Relaxed structures from a DFT study of these cases:
- ZnO (Fm-3m)
- rock-salt ZnO; stress-free
- wurtzite ZnO; stress-free

They can include metastable forms, forms that only their symmetry keeps from distorting, and reference structures, such as a clean host or a free molecule. Many lattices were held, and may come from another functional. Learned potentials proposed many of the starting structures, and made any amorphous part.

A crystal, started in the rock salt structure (ZnO), relaxed in PBEsol with the lattice free:
{"group": "Fm-3m", "cell": {"a": 4.267}, "sites": [["O", "4b", 0, 0, 0.5], ["Zn", "4a", 0, 0, 0]]}

A crystal, started in the rock salt structure (ZnO), relaxed in r2SCAN+rVV10 with the lattice free:
{"group": "Fm-3m", "cell": {"a": 4.259}, "sites": [["O", "4b", 0, 0, 0.5], ["Zn", "4a", 0, 0, 0]]}

A crystal, started in the rock salt structure (ZnO), relaxed in LDA with the lattice free:
{"group": "Fm-3m", "cell": {"a": 4.217}, "sites": [["O", "4b", 0, 0, 0.5], ["Zn", "4a", 0, 0, 0]]}

A crystal, started in the wurtzite structure (ZnO), relaxed in PBEsol with the lattice free:
{"group": "P6_3mc", "cell": {"a": 3.231, "c": 5.217}, "sites": [["O", "2b", "1/3", "2/3", 0.4406], ["Zn", "2b", "1/3", "2/3", 0.0617]]}

A crystal, started in the wurtzite structure (ZnO), loosely relaxed in LDA with the lattice free:
{"group": "P6_3mc", "cell": {"a": 3.19, "c": 5.158}, "sites": [["O", "2b", "1/3", "2/3", 0.4404], ["Zn", "2b", "1/3", "2/3", 0.062]]}
